Relaxed structures from a DFT study of MoF6 adsorbed on hydroxylated anatase TiO2(001), with 4.7 terminal OH per nm²

They can include metastable forms and reference structures, such as a clean host or a free molecule. Learned potentials proposed many of the starting structures, and made any amorphous part.

A slab (F6H12MoO78Ti36), relaxed in r2SCAN+rVV10 with the first 63 atoms held:
133
Lattice="11.3252 0 0 0 11.3252 0 0 0 33" pbc="T T F"
H 8.209 0.358 5
H 1.219 0.565 5.51
H 5.074 3.08 5.616
O 7.602 0.597 5.709
H 11.316 2.146 5.725
O 0.296 0.587 5.818
O 3.492 0.589 5.821
H 3.692 1.567 5.768
H 7.426 2.144 5.76
O 11.254 3.138 5.788
O 4.137 3.077 5.883
O 7.269 3.125 5.881
O 0.017 5.879 6.621
O 3.733 5.895 6.627
O 7.56 5.909 6.598
O 11.28 9.149 6.622
O 3.805 9.166 6.598
O 7.571 9.197 6.658
Ti 11.31 4.165 7.205
Ti 3.755 10.856 7.22
Ti 7.536 10.867 7.233
Ti 3.772 4.221 7.28
Ti 7.527 4.213 7.252
Ti 11.322 10.812 7.269
Ti -0.001 7.499 7.414
Ti 3.772 7.538 7.405
Ti 7.549 7.511 7.417
O 9.453 11.131 7.65
O 5.666 11.151 7.643
O 1.909 3.917 7.657
O 9.411 4.004 7.693
O 5.644 4.198 7.778
O 5.663 7.532 7.775
O 9.434 7.519 7.785
O 1.884 7.566 7.78
O 1.871 10.9 7.752
O 3.765 3.738 9.233
O 7.541 3.722 9.218
O 11.323 3.737 9.187
O 7.551 11.246 9.197
O 11.315 11.25 9.237
O 3.781 11.277 9.204
O 3.774 7.502 9.328
O 7.546 7.479 9.333
O 11.324 7.494 9.337
Ti 1.874 3.714 9.639
Ti 9.431 3.734 9.633
Ti 5.655 11.305 9.639
Ti 9.438 11.298 9.65
Ti 5.659 3.75 9.663
Ti 1.887 7.501 9.727
Ti 5.658 7.518 9.728
Ti 9.437 7.51 9.728
Ti 1.89 11.271 9.658
O 1.877 1.839 10.058
O 5.665 1.846 10.059
O 9.434 1.844 10.06
O 1.883 5.615 10.093
O 5.657 5.631 10.125
O 9.435 5.617 10.103
O 1.894 9.389 10.119
O 5.66 9.404 10.093
O 9.427 9.398 10.096
O 5.659 11.3 11.61
O 9.423 11.298 11.627
O 1.876 3.72 11.675
O 5.608 3.715 11.675
O 9.487 3.713 11.662
O 1.884 7.518 11.671
O 5.68 7.524 11.712
O 9.413 7.509 11.704
O 1.89 11.287 11.656
Ti 1.89 9.407 12.047
Ti 5.682 9.418 12.036
Ti 9.404 9.409 12.037
Ti 5.606 1.839 12.073
Ti 1.885 1.859 12.095
Ti 9.475 1.852 12.072
Ti 1.883 5.617 12.101
Ti 5.678 5.586 12.119
Ti 9.422 5.583 12.119
O 3.785 9.417 12.449
O 7.544 9.448 12.423
O 11.31 9.395 12.438
O 3.762 1.827 12.536
O 11.323 1.797 12.522
O 7.547 1.913 12.496
O 7.545 5.529 12.482
O 0 5.629 12.534
O 3.772 5.651 12.514
O 5.684 1.524 14.007
O 1.897 6.005 14.004
O 1.883 9.361 14.003
O 9.403 9.497 14.008
O 5.693 9.584 14.007
O 1.868 1.689 14.063
O 9.424 1.65 14.052
O 5.627 5.625 14.106
O 9.449 5.653 14.087
Ti 11.316 9.382 14.337
Ti 7.54 1.806 14.385
Ti 7.538 9.294 14.383
Ti 3.784 9.43 14.356
Ti 0.017 1.406 14.509
Ti 3.773 1.424 14.539
Ti 0.007 6.04 14.51
Ti 3.786 6.067 14.476
Ti 7.561 5.737 14.563
O 7.521 7.557 14.559
O 7.536 3.636 14.845
O 3.893 7.756 15.076
O 11.229 7.751 15.105
O 0.011 11.065 15.097
O 3.701 11.056 15.152
O 7.691 11.267 15.186
H 7.383 3.685 15.807
O 3.869 2.481 15.922
O 0.272 5.014 15.929
O 3.422 4.999 15.936
O 11.295 2.475 16.003
H 3.771 3.473 16.016
H 0.142 4.027 16.033
H 2.489 5.021 16.214
F 7.049 1.797 16.4
O 7.533 5.608 16.387
F 7.374 9.318 16.406
H 10.711 2.148 16.704
F 9.278 0.844 16.938
H 7.469 6.363 16.98
Mo 7.632 11.255 17.053
F 5.826 11.024 17.211
F 8.598 10.155 18.151
F 7.397 0.924 18.586

A slab (F6H12MoO78Ti36), relaxed in r2SCAN+rVV10 with the first 63 atoms held:
133
Lattice="11.3252 0 0 0 11.3252 0 0 0 33" pbc="T T F"
H 8.209 0.358 5
H 1.219 0.565 5.51
H 5.074 3.08 5.616
O 7.602 0.597 5.709
H 11.316 2.146 5.725
O 0.296 0.587 5.818
O 3.492 0.589 5.821
H 3.692 1.567 5.768
H 7.426 2.144 5.76
O 11.254 3.138 5.788
O 4.137 3.077 5.883
O 7.269 3.125 5.881
O 0.017 5.879 6.621
O 3.733 5.895 6.627
O 7.56 5.909 6.598
O 11.28 9.149 6.622
O 3.805 9.166 6.598
O 7.571 9.197 6.658
Ti 11.31 4.165 7.205
Ti 3.755 10.856 7.22
Ti 7.536 10.867 7.233
Ti 3.772 4.221 7.28
Ti 7.527 4.213 7.252
Ti 11.322 10.812 7.269
Ti -0.001 7.499 7.414
Ti 3.772 7.538 7.405
Ti 7.549 7.511 7.417
O 9.453 11.131 7.65
O 5.666 11.151 7.643
O 1.909 3.917 7.657
O 9.411 4.004 7.693
O 5.644 4.198 7.778
O 5.663 7.532 7.775
O 9.434 7.519 7.785
O 1.884 7.566 7.78
O 1.871 10.9 7.752
O 3.765 3.738 9.233
O 7.541 3.722 9.218
O 11.323 3.737 9.187
O 7.551 11.246 9.197
O 11.315 11.25 9.237
O 3.781 11.277 9.204
O 3.774 7.502 9.328
O 7.546 7.479 9.333
O 11.324 7.494 9.337
Ti 1.874 3.714 9.639
Ti 9.431 3.734 9.633
Ti 5.655 11.305 9.639
Ti 9.438 11.298 9.65
Ti 5.659 3.75 9.663
Ti 1.887 7.501 9.727
Ti 5.658 7.518 9.728
Ti 9.437 7.51 9.728
Ti 1.89 11.271 9.658
O 1.877 1.839 10.058
O 5.665 1.846 10.059
O 9.434 1.844 10.06
O 1.883 5.615 10.093
O 5.657 5.631 10.125
O 9.435 5.617 10.103
O 1.894 9.389 10.119
O 5.66 9.404 10.093
O 9.427 9.398 10.096
O 5.65 11.279 11.603
O 1.929 3.734 11.654
O 5.658 3.729 11.697
O 9.378 3.741 11.663
O 1.881 7.495 11.686
O 5.659 7.523 11.699
O 9.425 7.505 11.67
O 1.858 11.289 11.668
O 9.459 11.292 11.655
Ti 1.853 9.41 12.048
Ti 5.66 9.415 12.038
Ti 9.452 9.416 12.034
Ti 5.655 1.822 12.083
Ti 1.867 1.862 12.105
Ti 9.451 1.878 12.098
Ti 1.925 5.597 12.086
Ti 5.661 5.588 12.118
Ti 9.379 5.61 12.09
O 3.758 9.433 12.442
O 7.555 9.424 12.442
O 11.316 9.368 12.426
O 3.773 1.823 12.514
O 7.545 1.795 12.492
O 11.316 1.929 12.463
O 11.321 5.54 12.509
O 3.773 5.644 12.544
O 7.536 5.627 12.562
O 5.67 1.424 13.976
O 9.46 5.94 14.032
O 9.461 9.243 14.004
O 1.851 9.319 14.02
O 5.656 9.47 13.993
O 1.896 1.813 14.067
O 9.4 1.849 14.076
O 1.874 5.816 14.072
O 5.643 5.785 14.094
Ti 3.765 9.43 14.34
Ti 11.316 5.666 14.398
Ti 7.553 9.391 14.353
Ti 11.307 9.508 14.385
Ti 3.781 1.433 14.491
Ti 7.557 1.409 14.457
Ti 0.005 1.738 14.549
Ti 3.793 6.07 14.525
Ti 7.548 6.061 14.56
O 11.293 11.245 14.564
O 11.308 3.83 14.845
O 3.792 7.746 15.09
O 7.473 7.764 15.145
O 3.673 11.059 15.116
O 7.672 11.057 15.088
O 0.133 7.54 15.192
H 11.164 3.775 15.808
O 4.071 2.491 15.882
O 7.166 2.511 15.88
H 3.918 3.472 16.015
H 7.544 4.039 16.031
O 3.741 5.015 16.03
O 7.645 5.031 15.966
H 6.226 2.5 16.138
O 11.297 1.863 16.376
F 10.876 5.67 16.416
F 11.117 9.486 16.407
H 3.16 5.342 16.733
H 11.238 1.099 16.957
F 1.753 6.701 16.954
Mo 0.079 7.557 17.062
F 9.593 7.745 17.211
F 0.996 8.684 18.177
F 11.188 6.556 18.593

A slab (F6H12MoO78Ti36), relaxed in r2SCAN+rVV10 with the first 63 atoms held:
133
Lattice="11.3252 0 0 0 11.3252 0 0 0 33" pbc="T T F"
H 8.209 0.358 5
H 1.219 0.565 5.51
H 5.074 3.08 5.616
O 7.602 0.597 5.709
H 11.316 2.146 5.725
O 0.296 0.587 5.818
O 3.492 0.589 5.821
H 3.692 1.567 5.768
H 7.426 2.144 5.76
O 11.254 3.138 5.788
O 4.137 3.077 5.883
O 7.269 3.125 5.881
O 0.017 5.879 6.621
O 3.733 5.895 6.627
O 7.56 5.909 6.598
O 11.28 9.149 6.622
O 3.805 9.166 6.598
O 7.571 9.197 6.658
Ti 11.31 4.165 7.205
Ti 3.755 10.856 7.22
Ti 7.536 10.867 7.233
Ti 3.772 4.221 7.28
Ti 7.527 4.213 7.252
Ti 11.322 10.812 7.269
Ti -0.001 7.499 7.414
Ti 3.772 7.538 7.405
Ti 7.549 7.511 7.417
O 9.453 11.131 7.65
O 5.666 11.151 7.643
O 1.909 3.917 7.657
O 9.411 4.004 7.693
O 5.644 4.198 7.778
O 5.663 7.532 7.775
O 9.434 7.519 7.785
O 1.884 7.566 7.78
O 1.871 10.9 7.752
O 3.765 3.738 9.233
O 7.541 3.722 9.218
O 11.323 3.737 9.187
O 7.551 11.246 9.197
O 11.315 11.25 9.237
O 3.781 11.277 9.204
O 3.774 7.502 9.328
O 7.546 7.479 9.333
O 11.324 7.494 9.337
Ti 1.874 3.714 9.639
Ti 9.431 3.734 9.633
Ti 5.655 11.305 9.639
Ti 9.438 11.298 9.65
Ti 5.659 3.75 9.663
Ti 1.887 7.501 9.727
Ti 5.658 7.518 9.728
Ti 9.437 7.51 9.728
Ti 1.89 11.271 9.658
O 1.877 1.839 10.058
O 5.665 1.846 10.059
O 9.434 1.844 10.06
O 1.883 5.615 10.093
O 5.657 5.631 10.125
O 9.435 5.617 10.103
O 1.894 9.389 10.119
O 5.66 9.404 10.093
O 9.427 9.398 10.096
O 5.646 11.28 11.604
O 1.931 3.734 11.651
O 5.672 3.729 11.695
O 9.38 3.743 11.665
O 1.885 7.493 11.688
O 5.659 7.52 11.701
O 9.426 7.504 11.672
O 1.852 11.291 11.667
O 9.451 11.294 11.653
Ti 5.646 9.415 12.044
Ti 9.443 9.421 12.036
Ti 5.654 1.821 12.081
Ti 1.863 1.86 12.103
Ti 9.447 1.878 12.097
Ti 1.954 5.596 12.082
Ti 5.677 5.587 12.119
Ti 9.386 5.615 12.088
Ti 1.834 9.411 12.052
O 3.747 9.442 12.45
O 7.542 9.424 12.442
O 11.303 9.374 12.434
O 3.77 1.827 12.51
O 7.542 1.796 12.493
O 11.312 1.925 12.464
O 0.008 5.542 12.497
O 3.795 5.637 12.536
O 7.553 5.637 12.572
O 5.664 1.432 13.976
O 1.838 9.322 14.008
O 9.444 9.26 13.99
O 5.642 9.462 13.998
O 1.893 1.821 14.063
O 9.397 1.826 14.075
O 5.661 5.74 14.105
O 1.899 5.779 14.061
O 9.481 5.933 14.057
Ti 3.735 9.429 14.345
Ti 0.008 5.653 14.366
Ti 7.536 9.39 14.354
Ti 11.284 9.507 14.412
Ti 3.775 1.445 14.484
Ti 7.551 1.406 14.456
Ti 0 1.731 14.547
Ti 3.811 6.039 14.535
Ti 7.56 6.055 14.573
O 11.315 11.246 14.603
O 11.266 3.826 14.818
O 0.166 7.539 15.142
O 3.813 7.711 15.051
O 7.481 7.758 15.149
O 3.67 11.068 15.102
O 7.652 11.055 15.089
H 11.201 3.758 15.789
O 4.058 2.521 15.866
O 7.164 2.518 15.873
H 3.871 3.483 16.047
H 7.56 4.039 16.038
O 7.672 5.031 15.987
H 6.221 2.519 16.123
O 3.693 5.061 16.095
O 11.306 1.899 16.375
F 10.837 9.42 16.372
F 11.321 5.645 16.474
F 1.791 8.638 16.72
H 3.314 5.43 16.902
H 11.27 1.138 16.962
Mo 0.274 7.582 17.004
F 9.811 7.328 17.307
F 1.493 6.565 17.95
F 0.132 8.555 18.563

A slab (F6H12MoO78Ti36), relaxed in r2SCAN+rVV10 with the first 63 atoms held:
133
Lattice="11.3252 0 0 0 11.3252 0 0 0 33" pbc="T T F"
H 8.209 0.358 5
H 1.219 0.565 5.51
H 5.074 3.08 5.616
O 7.602 0.597 5.709
H 11.316 2.146 5.725
O 0.296 0.587 5.818
O 3.492 0.589 5.821
H 3.692 1.567 5.768
H 7.426 2.144 5.76
O 11.254 3.138 5.788
O 4.137 3.077 5.883
O 7.269 3.125 5.881
O 0.017 5.879 6.621
O 3.733 5.895 6.627
O 7.56 5.909 6.598
O 11.28 9.149 6.622
O 3.805 9.166 6.598
O 7.571 9.197 6.658
Ti 11.31 4.165 7.205
Ti 3.755 10.856 7.22
Ti 7.536 10.867 7.233
Ti 3.772 4.221 7.28
Ti 7.527 4.213 7.252
Ti 11.322 10.812 7.269
Ti -0.001 7.499 7.414
Ti 3.772 7.538 7.405
Ti 7.549 7.511 7.417
O 9.453 11.131 7.65
O 5.666 11.151 7.643
O 1.909 3.917 7.657
O 9.411 4.004 7.693
O 5.644 4.198 7.778
O 5.663 7.532 7.775
O 9.434 7.519 7.785
O 1.884 7.566 7.78
O 1.871 10.9 7.752
O 3.765 3.738 9.233
O 7.541 3.722 9.218
O 11.323 3.737 9.187
O 7.551 11.246 9.197
O 11.315 11.25 9.237
O 3.781 11.277 9.204
O 3.774 7.502 9.328
O 7.546 7.479 9.333
O 11.324 7.494 9.337
Ti 1.874 3.714 9.639
Ti 9.431 3.734 9.633
Ti 5.655 11.305 9.639
Ti 9.438 11.298 9.65
Ti 5.659 3.75 9.663
Ti 1.887 7.501 9.727
Ti 5.658 7.518 9.728
Ti 9.437 7.51 9.728
Ti 1.89 11.271 9.658
O 1.877 1.839 10.058
O 5.665 1.846 10.059
O 9.434 1.844 10.06
O 1.883 5.615 10.093
O 5.657 5.631 10.125
O 9.435 5.617 10.103
O 1.894 9.389 10.119
O 5.66 9.404 10.093
O 9.427 9.398 10.096
O 1.888 11.29 11.633
O 5.648 11.304 11.624
O 9.437 11.291 11.639
O 1.823 3.701 11.657
O 5.722 3.71 11.678
O 9.426 3.717 11.68
O 1.91 7.506 11.707
O 5.639 7.527 11.704
O 9.432 7.523 11.678
Ti 1.911 9.4 12.043
Ti 5.633 9.417 12.038
Ti 9.435 9.409 12.037
Ti 1.823 1.837 12.066
Ti 5.712 1.852 12.075
Ti 9.431 1.871 12.082
Ti 1.899 5.58 12.116
Ti 5.65 5.599 12.126
Ti 9.435 5.615 12.123
O 0.011 9.373 12.442
O 3.772 9.436 12.436
O 7.535 9.394 12.438
O 7.558 1.781 12.534
O 11.302 1.797 12.523
O 3.769 1.905 12.502
O 3.775 5.513 12.459
O 7.552 5.629 12.54
O 11.317 5.62 12.53
O 1.884 1.592 14.019
O 1.889 5.706 14.05
O 9.438 5.947 14.035
O 9.435 9.423 13.992
O 1.916 9.599 14.018
O 5.631 9.551 14.013
O 5.654 1.68 14.061
O 9.436 1.751 14.091
O 5.656 5.738 14.065
Ti 0.009 9.406 14.342
Ti 7.541 9.412 14.34
Ti 3.763 1.851 14.374
Ti 3.767 9.328 14.391
Ti 7.567 1.436 14.533
Ti 11.301 1.424 14.522
Ti 3.775 5.781 14.543
Ti 0.003 6.048 14.514
Ti 7.547 6.062 14.523
O 3.764 7.606 14.614
O 3.797 3.667 14.831
O 0.094 7.782 15.091
O 7.469 7.795 15.104
O 7.567 11.1 15.116
O 11.266 11.096 15.108
O 3.902 11.32 15.193
H 3.686 3.749 15.798
O 7.619 5.049 15.941
O 11.259 5.029 15.932
O 0.14 2.453 16.034
O 7.541 2.484 16.038
H 11.304 4.046 16.067
H 7.628 4.062 16.07
F 3.149 1.839 16.392
O 3.727 5.592 16.37
F 3.568 9.386 16.434
H 0.787 2.17 16.695
H 6.973 2.158 16.751
F 5.405 0.995 16.943
H 3.656 6.343 16.967
Mo 3.814 11.313 17.05
F 1.996 11.07 17.189
F 4.851 10.258 18.126
F 3.533 0.962 18.593

A slab (F6H12MoO78Ti36), relaxed in r2SCAN+rVV10 with the first 63 atoms held:
133
Lattice="11.3252 0 0 0 11.3252 0 0 0 33" pbc="T T F"
H 8.209 0.358 5
H 1.219 0.565 5.51
H 5.074 3.08 5.616
O 7.602 0.597 5.709
H 11.316 2.146 5.725
O 0.296 0.587 5.818
O 3.492 0.589 5.821
H 3.692 1.567 5.768
H 7.426 2.144 5.76
O 11.254 3.138 5.788
O 4.137 3.077 5.883
O 7.269 3.125 5.881
O 0.017 5.879 6.621
O 3.733 5.895 6.627
O 7.56 5.909 6.598
O 11.28 9.149 6.622
O 3.805 9.166 6.598
O 7.571 9.197 6.658
Ti 11.31 4.165 7.205
Ti 3.755 10.856 7.22
Ti 7.536 10.867 7.233
Ti 3.772 4.221 7.28
Ti 7.527 4.213 7.252
Ti 11.322 10.812 7.269
Ti -0.001 7.499 7.414
Ti 3.772 7.538 7.405
Ti 7.549 7.511 7.417
O 9.453 11.131 7.65
O 5.666 11.151 7.643
O 1.909 3.917 7.657
O 9.411 4.004 7.693
O 5.644 4.198 7.778
O 5.663 7.532 7.775
O 9.434 7.519 7.785
O 1.884 7.566 7.78
O 1.871 10.9 7.752
O 3.765 3.738 9.233
O 7.541 3.722 9.218
O 11.323 3.737 9.187
O 7.551 11.246 9.197
O 11.315 11.25 9.237
O 3.781 11.277 9.204
O 3.774 7.502 9.328
O 7.546 7.479 9.333
O 11.324 7.494 9.337
Ti 1.874 3.714 9.639
Ti 9.431 3.734 9.633
Ti 5.655 11.305 9.639
Ti 9.438 11.298 9.65
Ti 5.659 3.75 9.663
Ti 1.887 7.501 9.727
Ti 5.658 7.518 9.728
Ti 9.437 7.51 9.728
Ti 1.89 11.271 9.658
O 1.877 1.839 10.058
O 5.665 1.846 10.059
O 9.434 1.844 10.06
O 1.883 5.615 10.093
O 5.657 5.631 10.125
O 9.435 5.617 10.103
O 1.894 9.389 10.119
O 5.66 9.404 10.093
O 9.427 9.398 10.096
O 5.665 11.293 11.626
O 9.433 11.295 11.637
O 1.879 3.716 11.672
O 5.663 3.721 11.691
O 9.428 3.721 11.679
O 1.874 7.505 11.679
O 5.664 7.519 11.691
O 9.432 7.512 11.683
O 1.877 11.287 11.651
Ti 1.871 9.406 12.035
Ti 5.667 9.414 12.026
Ti 9.43 9.416 12.029
Ti 5.676 1.846 12.098
Ti 1.871 1.851 12.1
Ti 9.433 1.866 12.101
Ti 1.87 5.601 12.105
Ti 5.67 5.598 12.118
Ti 9.432 5.604 12.123
O 3.77 9.386 12.418
O 7.547 9.386 12.426
O 11.316 9.378 12.43
O 3.772 1.799 12.524
O 7.556 1.804 12.537
O 11.313 1.804 12.539
O 3.772 5.615 12.525
O 11.321 5.588 12.544
O 7.541 5.605 12.559
O 5.662 1.649 14.047
O 9.439 5.925 14.042
O 1.894 5.953 14.025
O 1.882 9.44 13.985
O 5.655 9.47 13.975
O 9.431 9.466 13.982
O 1.886 1.7 14.062
O 9.432 1.742 14.105
O 5.636 5.848 14.079
Ti 3.769 9.42 14.318
Ti 7.545 9.415 14.348
Ti 11.316 9.413 14.35
Ti 3.772 1.433 14.476
Ti 7.552 1.436 14.538
Ti 11.314 1.444 14.534
Ti 3.774 6.103 14.466
Ti 7.553 6.076 14.541
Ti 11.32 6.089 14.522
O 3.777 7.778 15.095
O 7.527 7.801 15.13
O 11.319 7.805 15.142
O 0.011 11.1 15.105
O 3.751 11.1 15.061
O 7.543 11.093 15.118
O 0.069 5.036 15.915
O 3.638 4.97 15.919
O 7.59 5.039 15.937
O 3.847 2.485 16.016
O 7.422 2.48 16.039
H 3.829 3.508 15.968
O 0.087 2.474 16.051
H 0.035 4.045 16.05
H 7.567 4.049 16.064
H 2.887 5.08 16.521
H 0.722 2.184 16.725
H 6.749 2.283 16.709
F 2.32 1.033 17.33
F 5.077 0.816 17.364
F 2.556 3.336 17.941
F 5.2 3.119 17.978
Mo 3.776 1.918 18.121
F 3.637 0.419 19.181
F 3.804 2.619 19.817

A slab (F6H12MoO78Ti36), relaxed in r2SCAN+rVV10 with the first 63 atoms held:
133
Lattice="11.3252 0 0 0 11.3252 0 0 0 33" pbc="T T F"
H 8.209 0.358 5
H 1.219 0.565 5.51
H 5.074 3.08 5.616
O 7.602 0.597 5.709
H 11.316 2.146 5.725
O 0.296 0.587 5.818
O 3.492 0.589 5.821
H 3.692 1.567 5.768
H 7.426 2.144 5.76
O 11.254 3.138 5.788
O 4.137 3.077 5.883
O 7.269 3.125 5.881
O 0.017 5.879 6.621
O 3.733 5.895 6.627
O 7.56 5.909 6.598
O 11.28 9.149 6.622
O 3.805 9.166 6.598
O 7.571 9.197 6.658
Ti 11.31 4.165 7.205
Ti 3.755 10.856 7.22
Ti 7.536 10.867 7.233
Ti 3.772 4.221 7.28
Ti 7.527 4.213 7.252
Ti 11.322 10.812 7.269
Ti -0.001 7.499 7.414
Ti 3.772 7.538 7.405
Ti 7.549 7.511 7.417
O 9.453 11.131 7.65
O 5.666 11.151 7.643
O 1.909 3.917 7.657
O 9.411 4.004 7.693
O 5.644 4.198 7.778
O 5.663 7.532 7.775
O 9.434 7.519 7.785
O 1.884 7.566 7.78
O 1.871 10.9 7.752
O 3.765 3.738 9.233
O 7.541 3.722 9.218
O 11.323 3.737 9.187
O 7.551 11.246 9.197
O 11.315 11.25 9.237
O 3.781 11.277 9.204
O 3.774 7.502 9.328
O 7.546 7.479 9.333
O 11.324 7.494 9.337
Ti 1.874 3.714 9.639
Ti 9.431 3.734 9.633
Ti 5.655 11.305 9.639
Ti 9.438 11.298 9.65
Ti 5.659 3.75 9.663
Ti 1.887 7.501 9.727
Ti 5.658 7.518 9.728
Ti 9.437 7.51 9.728
Ti 1.89 11.271 9.658
O 1.877 1.839 10.058
O 5.665 1.846 10.059
O 9.434 1.844 10.06
O 1.883 5.615 10.093
O 5.657 5.631 10.125
O 9.435 5.617 10.103
O 1.894 9.389 10.119
O 5.66 9.404 10.093
O 9.427 9.398 10.096
O 1.79 3.718 11.647
O 5.656 11.304 11.637
O 9.433 11.285 11.63
O 5.753 3.727 11.668
O 9.436 3.721 11.684
O 1.932 7.494 11.694
O 5.614 7.513 11.696
O 9.436 7.514 11.685
O 1.885 11.299 11.662
Ti 5.611 9.422 12.043
Ti 9.432 9.412 12.034
Ti 9.432 1.846 12.094
Ti 1.897 1.855 12.104
Ti 5.643 1.857 12.096
Ti 1.812 5.59 12.077
Ti 5.74 5.602 12.088
Ti 9.442 5.595 12.105
Ti 1.925 9.409 12.052
O 0.006 9.385 12.433
O 7.531 9.386 12.429
O 3.769 9.487 12.423
O 7.555 1.769 12.514
O 11.314 1.77 12.53
O 3.768 1.925 12.49
O 3.776 5.429 12.462
O 7.565 5.656 12.527
O 11.313 5.65 12.517
O 1.881 5.761 14.034
O 1.901 9.395 14.019
O 5.635 9.42 14.009
O 9.428 9.471 13.987
O 9.424 1.682 14.071
O 5.679 1.807 14.066
O 1.865 1.857 14.102
O 5.67 5.756 14.054
O 9.444 5.811 14.054
Ti 3.775 5.637 14.285
F 3.779 7.535 14.278
Ti 0 9.411 14.331
Ti 7.533 9.398 14.325
Ti 3.766 9.541 14.431
Ti 7.557 1.428 14.482
Ti 0.021 1.455 14.498
Ti 7.568 6.045 14.544
Ti 11.318 6.057 14.545
Ti 3.795 1.762 14.582
O 3.737 11.277 14.733
O 3.769 3.849 14.944
O 7.553 7.764 15.096
O 11.307 7.773 15.1
O 0.029 11.102 15.074
O 7.491 11.09 15.08
H 3.759 3.79 15.914
O 7.605 2.453 16.045
O 11.135 2.508 16.011
O 7.571 5.039 15.979
O 0.049 5.072 15.992
H 7.626 4.047 16.055
H 0.03 4.077 16.07
F 3.781 9.025 16.278
O 3.941 1.913 16.435
F 3.749 6.108 16.352
H 10.282 2.415 16.457
H 6.9 2.248 16.674
H 3.848 1.107 16.951
F 5.56 7.528 17.42
F 1.984 7.574 17.445
Mo 3.772 7.44 17.825
F 3.802 8.934 18.879
O 3.767 6.294 19.018

A slab (H12O78Ti36), relaxed in r2SCAN+rVV10 with the first 63 atoms held:
126
Lattice="11.3252 0 0 0 11.3252 0 0 0 29" pbc="T T F"
H 8.209 0.358 5
H 1.219 0.565 5.51
H 5.074 3.08 5.616
O 7.602 0.597 5.709
H 11.316 2.146 5.725
O 0.296 0.587 5.818
O 3.492 0.589 5.821
H 3.692 1.567 5.768
H 7.426 2.144 5.76
O 11.254 3.138 5.788
O 4.137 3.077 5.883
O 7.269 3.125 5.881
O 0.017 5.879 6.621
O 3.733 5.895 6.627
O 7.56 5.909 6.598
O 11.28 9.149 6.622
O 3.805 9.166 6.598
O 7.571 9.197 6.658
Ti 11.31 4.165 7.205
Ti 3.755 10.856 7.22
Ti 7.536 10.867 7.233
Ti 3.772 4.221 7.28
Ti 7.527 4.213 7.252
Ti 11.322 10.812 7.269
Ti -0.001 7.499 7.414
Ti 3.772 7.538 7.405
Ti 7.549 7.511 7.417
O 9.453 11.131 7.65
O 5.666 11.151 7.643
O 1.909 3.917 7.657
O 9.411 4.004 7.693
O 5.644 4.198 7.778
O 5.663 7.532 7.775
O 9.434 7.519 7.785
O 1.884 7.566 7.78
O 1.871 10.9 7.752
O 3.765 3.738 9.233
O 7.541 3.722 9.218
O 11.323 3.737 9.187
O 7.551 11.246 9.197
O 11.315 11.25 9.237
O 3.781 11.277 9.204
O 3.774 7.502 9.328
O 7.546 7.479 9.333
O 11.324 7.494 9.337
Ti 1.874 3.714 9.639
Ti 9.431 3.734 9.633
Ti 5.655 11.305 9.639
Ti 9.438 11.298 9.65
Ti 5.659 3.75 9.663
Ti 1.887 7.501 9.727
Ti 5.658 7.518 9.728
Ti 9.437 7.51 9.728
Ti 1.89 11.271 9.658
O 1.877 1.839 10.058
O 5.665 1.846 10.059
O 9.434 1.844 10.06
O 1.883 5.615 10.093
O 5.657 5.631 10.125
O 9.435 5.617 10.103
O 1.894 9.389 10.119
O 5.66 9.404 10.093
O 9.427 9.398 10.096
O 5.654 11.301 11.627
O 9.433 11.282 11.607
O 1.884 3.729 11.672
O 5.659 3.732 11.692
O 9.427 3.725 11.682
O 1.874 7.509 11.675
O 5.663 7.522 11.695
O 9.432 7.505 11.695
O 1.888 11.294 11.656
Ti 1.88 9.415 12.039
Ti 5.655 9.421 12.03
Ti 9.433 9.403 12.03
Ti 5.661 1.847 12.112
Ti 9.433 1.831 12.078
Ti 1.891 1.861 12.105
Ti 1.876 5.611 12.102
Ti 5.654 5.598 12.115
Ti 9.438 5.578 12.12
O 3.769 9.43 12.426
O 7.546 9.447 12.424
O 11.318 9.418 12.431
O 0.001 1.835 12.507
O 7.551 1.852 12.523
O 3.777 5.64 12.527
O 3.768 1.842 12.554
O 11.311 5.612 12.558
O 7.542 5.65 12.564
O 9.447 1.392 13.962
O 5.681 1.589 14.047
O 1.896 5.97 14.016
O 1.882 9.359 13.988
O 5.658 9.416 13.975
O 9.429 9.399 13.983
O 1.856 1.679 14.083
O 9.425 5.745 14.12
O 5.64 5.778 14.118
Ti 3.769 9.423 14.346
Ti 7.543 9.412 14.341
Ti 11.319 9.38 14.353
Ti 3.781 1.43 14.538
Ti 7.566 1.38 14.494
Ti 11.319 1.37 14.466
Ti 0.01 6.049 14.543
Ti 7.558 6.047 14.524
Ti 3.771 6.097 14.493
O 7.524 7.723 15.089
O 11.286 7.745 15.146
O 3.808 7.765 15.123
O 0.034 11.027 15.129
O 3.748 11.047 15.136
O 7.533 11.015 15.161
O 3.837 2.466 15.948
O 7.828 2.478 15.855
O 10.949 2.52 15.855
H 3.782 3.458 16.024
H 7.67 3.459 15.985
H 0.068 4.033 16.003
O 0.254 5.014 15.962
O 3.502 5.019 15.969
H 10.011 2.52 16.118
O 7.486 5 16.056
H 2.59 5.052 16.303
H 6.835 5.214 16.733
